Relaxed structures: Fd-3m MgSc2S4(100) on Pnma Ca2Ge(001)

2 cells of MgSc2S4(100) on 3 of Ca2Ge(001), with [011] along [100]; the film is strained by +1.3% and −3.8% in the plane and +1.3% along its normal. The learned potential PET-MAD placed the film on the substrate, for up to three pairs of terminations. DFT then relaxed up to 6 Å on each side of the interface, with the rest of the substrate held and the rest of the film rigid, and the same atoms of each slab alone.

The interface (60 Ca, 30 Ge, 14 Mg, 56 S and 28 Sc atoms), relaxed in r2SCAN+rVV10:
188
Lattice="0 7.6155 0 -14.4684 0 0 0 0 56" pbc="T T F"
Ca -10.851 3.532 7.371
Ca -6.029 3.532 7.371
Ca -1.206 3.532 7.371
Ge -13.266 1.95 8.03
Ge -8.443 1.95 8.03
Ge -3.62 1.95 8.03
Ca -13.272 6.615 8.029
Ca -8.449 6.615 8.029
Ca -3.626 6.615 8.029
Ca -10.854 1.082 9.532
Ca -6.031 1.082 9.532
Ca -1.208 1.082 9.532
Ge -10.86 5.694 9.654
Ge -6.037 5.694 9.654
Ge -1.214 5.694 9.654
Ca -13.264 3.701 10.421
Ca -8.441 3.701 10.421
Ca -3.619 3.701 10.421
Ca -13.26 7.516 11.7
Ca -8.437 7.516 11.7
Ca -3.615 7.516 11.7
Ge -10.851 1.931 12.379
Ge -6.029 1.931 12.379
Ge -1.206 1.931 12.379
Ca -10.851 4.983 12.62
Ca -6.029 4.983 12.62
Ca -1.206 4.983 12.62
Ca -13.263 2.633 13.993
Ca -8.44 2.633 13.993
Ca -3.617 2.633 13.993
Ge -13.263 5.685 14.234
Ge -8.44 5.685 14.234
Ge -3.617 5.685 14.234
Ca -10.851 0.141 14.912
Ca -6.029 0.141 14.912
Ca -1.206 0.141 14.912
Ca -10.851 3.948 16.202
Ca -6.029 3.948 16.202
Ca -1.206 3.948 16.202
Ge -13.263 1.877 16.879
Ge -8.44 1.877 16.879
Ge -3.617 1.877 16.879
Ca -13.263 6.441 17.12
Ca -8.44 6.441 17.12
Ca -3.617 6.441 17.12
Ca -10.851 1.175 18.493
Ca -6.029 1.175 18.493
Ca -1.206 1.175 18.493
Ge -10.851 5.738 18.734
Ge -6.029 5.738 18.734
Ge -1.206 5.738 18.734
Ca -13.263 3.667 19.411
Ca -8.44 3.667 19.411
Ca -3.617 3.667 19.411
Ca -13.263 7.475 20.701
Ca -8.44 7.475 20.701
Ca -3.617 7.475 20.701
Ge -10.851 1.931 21.378
Ge -6.029 1.931 21.378
Ge -1.206 1.931 21.378
Ca -10.851 4.983 21.619
Ca -6.029 4.983 21.619
Ca -1.206 4.983 21.619
Ca -13.263 2.633 22.992
Ca -8.44 2.633 22.992
Ca -3.617 2.633 22.992
Ge -13.263 5.685 23.233
Ge -8.44 5.685 23.233
Ge -3.617 5.685 23.233
Ca -1.324 0.099 23.82
Ca -10.706 0.121 23.873
Ca -6.057 0.196 23.976
Ca -6.036 3.952 25.039
Ca -10.702 3.932 25.252
Ca -1.365 3.979 25.257
Ge -8.367 1.704 25.679
Ge -3.678 1.811 25.768
Ge -13.21 1.823 25.91
Ca -13.23 6.293 26.095
Ca -3.824 6.407 26.634
Ca -8.295 6.345 26.669
Ca -1.249 1.084 27.117
Ca -10.703 1.171 27.26
Ca -6.094 1.878 27.582
Ge -11.047 5.63 28.003
Ge -1.042 5.704 27.986
Ge -6.032 4.936 28.068
Ca -13.297 3.608 29.008
Ca -3.132 3.524 29.263
Sc -13.36 7.399 29.298
S -8 0.858 29.506
S -4.313 0.89 29.54
S -0.797 1.632 29.639
Ca -8.667 3.666 29.593
S -11.515 1.547 29.713
Sc -6.122 6.856 29.881
Mg -10.047 7.08 29.924
Mg -2.24 7.123 29.878
S -6.266 3.119 31.755
S -13.454 7.268 31.844
S -13.411 3.342 31.955
Sc -4.404 1.407 32.197
Sc -11.647 1.532 32.236
Sc -0.761 1.587 32.206
S -9.726 3.208 32.204
S -2.68 3.272 32.151
Sc -7.999 1.321 32.256
S -6.177 7.095 32.312
S -9.873 7.184 32.312
S -2.521 7.255 32.276
Mg -6.201 4.898 33.426
Mg -13.436 5.298 33.356
S -4.304 1.444 34.737
S -0.862 1.458 34.742
S -11.535 1.423 34.766
S -8.108 1.4 34.774
Sc -9.808 3.343 34.806
Sc -2.594 3.372 34.791
Sc -2.574 7.133 34.829
S -11.568 5.215 34.937
S -8.081 5.207 34.947
S -4.321 5.23 34.942
S -0.843 5.248 34.928
Sc -9.838 7.094 34.852
Mg -13.433 1.41 36.229
Mg -6.199 1.41 36.229
S -9.811 3.41 37.415
S -2.577 3.41 37.415
S -9.83 7.02 37.42
S -2.596 7.02 37.42
Sc -11.63 5.214 37.526
Sc -8.012 5.215 37.521
Sc -4.396 5.214 37.526
Sc -0.778 5.215 37.521
S -13.428 3.41 37.631
S -6.193 3.41 37.631
S -13.447 7.02 37.627
S -6.213 7.02 37.627
Mg -9.814 1.408 38.818
Mg -2.58 1.408 38.818
S -11.71 5.204 40.117
S -7.923 5.223 40.113
S -4.476 5.204 40.117
S -0.689 5.223 40.113
Sc -13.434 3.311 40.218
Sc -6.2 3.311 40.218
Sc -13.432 7.119 40.212
Sc -6.198 7.119 40.212
S -11.71 1.397 40.313
S -7.922 1.416 40.317
S -4.476 1.397 40.313
S -0.688 1.416 40.317
Mg -9.816 5.218 41.613
Mg -2.582 5.218 41.613
S -13.424 3.154 42.774
S -6.19 3.154 42.774
S -13.383 7.188 42.783
S -6.149 7.188 42.783
Sc -11.553 1.381 42.852
Sc -4.319 1.381 42.852
S -9.68 3.177 42.932
S -2.445 3.177 42.932
Sc -7.953 1.301 42.976
Sc -0.719 1.301 42.976
S -9.79 7.168 43.131
S -2.556 7.168 43.131
Mg -13.652 5.17 44.096
Mg -6.418 5.17 44.096
S -11.519 1.617 45.328
S -4.284 1.617 45.328
S -11.543 5.062 45.349
S -4.309 5.062 45.349
Sc -9.678 3.321 45.398
Sc -2.444 3.321 45.398
S -8.107 1.353 45.694
S -0.873 1.353 45.694
Sc -10.142 7.174 45.835
Sc -2.908 7.174 45.835
S -8.079 5.296 45.965
S -0.845 5.296 45.965
Mg -13.152 1.506 47.161
Mg -5.918 1.506 47.161
Sc -13.055 5.236 47.349
Sc -5.821 5.236 47.349
S -11.726 7.214 47.902
S -4.492 7.214 47.902
S -12.939 3.324 48.619
S -5.705 3.324 48.619

The strained slab of Fd-3m MgSc2S4(100) alone (14 Mg, 56 S and 28 Sc atoms), relaxed in r2SCAN+rVV10:
98
Lattice="0 7.6155 0 -14.4684 0 0 0 0 33.6" pbc="T T F"
S -11.702 5.699 7.093
S -7.961 5.72 7.092
S -4.771 0.228 7.465
S -0.415 0.226 7.468
Mg -2.593 7.179 7.763
Sc -13.612 5.833 8.279
Sc -6.048 5.838 8.274
Mg -9.83 5.428 8.515
S -13.493 3.295 9.646
S -6.162 3.297 9.641
Sc -4.421 1.253 9.919
Sc -0.764 1.25 9.922
S -2.592 2.983 9.992
S -9.826 3.32 10.105
S -9.827 7.434 10.128
Sc -11.668 1.553 10.214
Sc -7.985 1.552 10.214
S -2.594 7.032 10.191
S -13.272 7.174 10.342
S -6.38 7.175 10.341
Mg -13.454 4.956 11.464
Mg -6.196 4.956 11.461
S -4.348 1.369 12.567
S -0.835 1.366 12.571
Sc -2.591 3.228 12.592
S -11.53 1.521 12.681
S -8.12 1.52 12.682
Sc -9.824 3.427 12.74
Sc -2.594 7.103 12.733
Sc -9.827 7.168 12.727
S -4.289 5.152 12.863
S -0.896 5.155 12.861
S -11.534 5.275 12.866
S -8.117 5.278 12.864
Mg -13.44 1.388 14.133
Mg -6.205 1.388 14.133
S -9.817 3.388 15.32
S -2.583 3.388 15.32
S -9.836 6.998 15.324
S -2.602 6.998 15.324
Sc -11.636 5.193 15.43
Sc -8.019 5.194 15.425
Sc -4.402 5.193 15.43
Sc -0.784 5.194 15.425
S -13.434 3.389 15.535
S -6.2 3.389 15.535
S -13.454 6.999 15.531
S -6.22 6.999 15.531
Mg -9.82 1.386 16.722
Mg -2.586 1.386 16.722
S -11.716 5.183 18.021
S -7.93 5.202 18.017
S -4.482 5.183 18.021
S -0.696 5.202 18.017
Sc -13.441 3.289 18.122
Sc -6.207 3.289 18.122
Sc -13.439 7.097 18.116
Sc -6.205 7.097 18.116
S -11.717 1.375 18.217
S -7.929 1.394 18.221
S -4.482 1.375 18.217
S -0.694 1.394 18.221
Mg -9.823 5.196 19.517
Mg -2.588 5.196 19.517
S -13.43 3.132 20.678
S -6.196 3.132 20.678
S -13.39 7.166 20.687
S -6.155 7.166 20.687
Sc -11.56 1.36 20.756
Sc -4.326 1.36 20.756
S -9.686 3.155 20.837
S -2.452 3.155 20.837
Sc -7.96 1.279 20.88
Sc -0.726 1.279 20.88
S -9.797 7.146 21.036
S -2.563 7.146 21.036
Mg -13.659 5.148 22
Mg -6.424 5.148 22
S -11.525 1.596 23.232
S -4.291 1.596 23.232
Sc -9.684 3.3 23.302
Sc -2.45 3.3 23.302
S -11.55 5.04 23.254
S -4.316 5.04 23.254
S -8.114 1.331 23.598
S -0.879 1.331 23.598
Sc -10.149 7.152 23.739
Sc -2.915 7.152 23.739
S -8.085 5.274 23.869
S -0.851 5.274 23.869
Mg -13.159 1.484 25.065
Mg -5.925 1.484 25.065
Sc -13.061 5.214 25.254
Sc -5.827 5.214 25.254
S -11.732 7.192 25.806
S -4.498 7.192 25.806
S -12.945 3.303 26.523
S -5.711 3.303 26.523
